Relaxed structures: Fd-3m Lu2Sn2O7(110) on Pm-3m CsAu(110)

1 cell of Lu2Sn2O7(110) on 3 of CsAu(110), with [1-10] along [1-11]; the film is strained by +0.7% and +0.7% in the plane and −0.3% along its normal. The learned potential PET-MAD placed the film on the substrate, for up to three pairs of terminations. DFT then relaxed up to 6 Å on each side of the interface, with the rest of the substrate held and the rest of the film rigid, and the same atoms of each slab alone.

The interface (24 Au, 24 Cs, 20 Lu, 70 O and 20 Sn atoms), relaxed in r2SCAN+rVV10:
158
Lattice="4.2097 5.9535 0 -8.4195 5.9535 0 0 0 56" pbc="T T F"
Cs -4.208 2.978 7.373
Cs 0.002 2.978 7.373
Cs -4.208 8.931 7.373
Au -6.318 5.955 7.555
Au -2.108 5.955 7.555
Au 2.102 5.955 7.555
Au -2.109 2.979 10.332
Au 2.101 2.979 10.332
Au -2.109 8.932 10.332
Cs -0.001 0.001 10.427
Cs -4.211 5.955 10.427
Cs -0.001 5.955 10.427
Cs -4.21 2.977 13.349
Cs 0 2.977 13.349
Au -6.315 5.954 13.349
Au -2.105 5.954 13.349
Au 2.105 5.954 13.349
Cs -4.21 8.93 13.349
Cs 0 0 16.326
Au -2.105 2.977 16.326
Au 2.105 2.977 16.326
Cs -4.21 5.954 16.326
Cs 0 5.954 16.326
Au -2.105 8.93 16.326
Cs -4.21 2.977 19.302
Cs 0 2.977 19.302
Au -6.315 5.954 19.302
Au -2.105 5.954 19.302
Au 2.105 5.954 19.302
Cs -4.21 8.93 19.302
Cs 0 0 22.279
Au -2.105 2.977 22.279
Au 2.105 2.977 22.279
Cs -4.21 5.954 22.279
Cs 0 5.954 22.279
Au -2.105 8.93 22.279
Cs -4.128 3.019 25.148
Cs 0.046 3.048 25.128
Cs -4.316 8.867 25.131
Au -2.069 6.053 25.375
Au 2.34 6.059 25.428
Au -6.527 5.857 25.743
Au -4.126 5.942 27.308
Au -0.162 0.179 27.601
Au -6.208 7.826 27.833
Cs 0.165 5.225 28.189
Cs -2.569 9.296 28.509
Cs -3.053 3.773 29.958
Sn 3.798 6.061 30.22
O -0.335 2.314 30.392
O 1.787 5.197 30.386
Lu -6.423 8.752 30.549
O -4.32 9.875 30.71
O -6.79 6.461 30.765
O -4.558 7.461 31.549
O -1.508 9.748 31.747
O -1.132 5.035 32.069
Sn -5.489 5.78 32.106
Sn -3.292 8.887 32.131
O 3.418 6.309 32.245
Lu 1.079 5.702 32.323
Lu -0.945 2.713 32.394
O 1.21 3.4 32.438
O 1.184 7.902 32.356
O -4.046 5.076 33.369
O -2.218 7.824 33.519
Sn -2.126 5.751 33.736
O -6.408 6.369 33.806
O -4.192 9.588 33.797
Lu 0.048 8.693 33.913
Sn -4.224 11.7 33.994
Lu 1.978 2.881 34.27
O -2.013 3.78 34.296
O 2.239 5.226 34.35
O -0.237 6.326 34.281
O -0.145 1.805 34.371
O -2.954 6.311 35.67
Sn -1.146 2.814 35.825
Sn 0.964 5.812 35.812
O 1.251 7.829 35.812
Lu -3.18 8.686 35.786
O -1.114 9.503 35.779
O -3.464 11.161 35.788
O 0.697 3.758 35.859
Lu -5.33 5.763 35.859
O -5.285 7.979 35.907
O -0.212 1.866 37.359
O -2.056 3.755 37.356
O 2.162 5.253 37.359
O -0.22 6.323 37.358
Sn -2.185 5.787 37.594
Lu -6.396 8.762 37.592
Lu -0.081 8.763 37.593
Sn -4.29 11.74 37.593
O -4.151 5.254 37.831
O -6.534 6.324 37.829
O -2.316 7.82 37.828
O -4.162 9.708 37.831
Lu -1.134 2.808 39.398
O 0.968 3.554 39.398
O -1.423 5.268 39.398
Sn -5.344 5.786 39.398
Lu 0.974 5.784 39.396
O 3.367 6.302 39.398
O -5.039 7.798 39.401
O 0.977 8.019 39.397
Sn -3.238 8.762 39.398
O -1.435 9.726 39.397
O -4.153 5.253 40.968
O -6.535 6.323 40.967
O -2.317 7.819 40.968
O -4.16 9.709 40.964
Sn -2.186 5.786 41.202
Lu -6.396 8.763 41.202
Lu -0.081 8.762 41.201
Sn -4.29 11.741 41.203
O -0.211 1.867 41.437
O -2.058 3.754 41.439
O 2.164 5.254 41.439
O -0.219 6.324 41.438
Sn -1.166 2.812 42.988
O 0.661 3.775 42.958
Lu -5.27 5.755 43.022
Sn 0.957 5.818 42.992
O 1.258 7.817 42.974
O -5.304 7.99 42.953
Lu -3.186 8.698 43.03
O -3.473 11.162 43.01
O -2.908 6.3 43.108
O -1.118 9.495 43.063
O -0.183 1.835 44.468
O -2.053 3.764 44.539
O 2.207 5.217 44.471
O -0.234 6.339 44.542
Lu 1.932 2.873 44.582
Sn -4.249 11.71 44.772
Lu -0.039 8.736 44.988
Sn -2.114 5.736 45.056
O -6.478 6.394 45.079
O -4.189 9.631 45.081
O -4.087 5.224 45.301
O -2.291 7.77 45.297
O 1.174 3.412 46.479
O 3.388 6.313 46.507
O 1.14 7.9 46.518
Lu -1.082 2.78 46.571
Lu 1.02 5.749 46.57
O -1.132 5.041 46.73
Sn -5.455 5.768 46.711
Sn -3.256 8.876 46.712
O -1.447 9.731 46.769
O -4.691 7.559 47.198
O -6.667 6.303 48.234
O -4.168 9.84 48.234
Lu 2.001 2.832 48.258
Sn 3.919 5.939 48.372
O -0.191 2.037 48.565
O 2.02 5.16 48.564

The strained slab of Fd-3m Lu2Sn2O7(110) alone (20 Lu, 70 O and 20 Sn atoms), relaxed in r2SCAN+rVV10:
110
Lattice="4.2097 5.9535 0 -8.4195 5.9535 0 0 0 32" pbc="T T F"
O -0.159 2.052 6.923
O 2.02 5.135 6.924
Sn 3.929 5.938 7.069
O -6.66 6.319 7.232
Lu -6.392 8.771 7.214
O -4.17 9.841 7.233
O -4.7 7.574 8.246
O -1.065 5.005 8.724
Sn -5.436 5.771 8.738
Sn -3.246 8.869 8.739
O -1.446 9.737 8.688
Lu -1.041 2.763 8.891
Lu 1.056 5.729 8.891
O 3.412 6.305 8.929
O 1.203 3.399 8.974
O 1.191 7.875 8.959
O -4.051 5.198 10.104
O -2.249 7.758 10.113
Sn -2.087 5.727 10.369
O -6.445 6.399 10.369
Lu -0.014 8.729 10.437
O -4.175 9.61 10.369
Sn -4.225 11.703 10.657
O -0.157 1.83 10.943
Lu 1.958 2.865 10.852
O -2.041 3.753 10.877
O 2.228 5.205 10.939
O -0.211 6.345 10.874
O -2.915 6.312 12.299
Sn -1.147 2.807 12.419
Lu -5.253 5.757 12.417
Sn 0.978 5.813 12.415
O 1.271 7.817 12.448
Lu -3.168 8.694 12.407
O -1.101 9.496 12.359
O -3.435 11.144 12.403
O 0.696 3.758 12.451
O -5.28 7.983 12.476
O -0.193 1.861 13.962
O -2.036 3.751 13.958
O 2.181 5.248 13.961
O -0.201 6.318 13.961
Sn -2.166 5.783 14.197
Lu -6.377 8.757 14.195
Lu -0.062 8.759 14.196
Sn -4.271 11.735 14.195
O -4.132 5.25 14.433
O -6.515 6.32 14.431
O -2.297 7.816 14.43
O -4.143 9.703 14.433
Lu -1.115 2.803 16
O 0.987 3.55 16.001
O -1.404 5.264 16
Sn -5.325 5.781 16.001
Lu 0.993 5.78 15.999
O 3.386 6.298 16.001
O -5.02 7.793 16.003
O 0.996 8.014 16
Sn -3.219 8.758 16
O -1.416 9.722 16
O -4.133 5.248 17.57
O -6.516 6.318 17.57
O -2.298 7.815 17.57
O -4.141 9.704 17.567
Sn -2.166 5.782 17.804
Lu -6.376 8.759 17.805
Lu -0.062 8.757 17.803
Sn -4.271 11.736 17.805
O -0.192 1.862 18.039
O -2.038 3.75 18.042
O 2.183 5.25 18.042
O -0.2 6.32 18.04
Sn -1.147 2.808 19.591
O 0.68 3.77 19.561
Lu -5.251 5.751 19.625
Sn 0.977 5.813 19.595
O 1.277 7.813 19.577
O -5.285 7.985 19.555
Lu -3.167 8.693 19.633
O -3.454 11.157 19.612
O -2.889 6.296 19.71
O -1.099 9.49 19.666
O -0.164 1.83 21.071
O -2.033 3.76 21.141
O 2.227 5.213 21.073
O -0.214 6.335 21.145
Lu 1.952 2.869 21.185
Sn -4.23 11.706 21.375
Lu -0.02 8.731 21.591
Sn -2.095 5.732 21.659
O -6.458 6.389 21.682
O -4.17 9.626 21.683
O -4.068 5.22 21.903
O -2.271 7.765 21.9
O 1.193 3.407 23.081
O 3.408 6.308 23.109
O 1.16 7.896 23.121
Lu -1.062 2.775 23.174
Lu 1.039 5.745 23.172
O -1.113 5.037 23.332
Sn -5.436 5.763 23.314
Sn -3.237 8.871 23.314
O -1.428 9.726 23.372
O -4.672 7.555 23.801
O -6.648 6.299 24.837
O -4.149 9.835 24.837
Lu -6.399 8.781 24.861
Sn 3.938 5.934 24.975
O -0.172 2.033 25.168
O 2.039 5.156 25.167
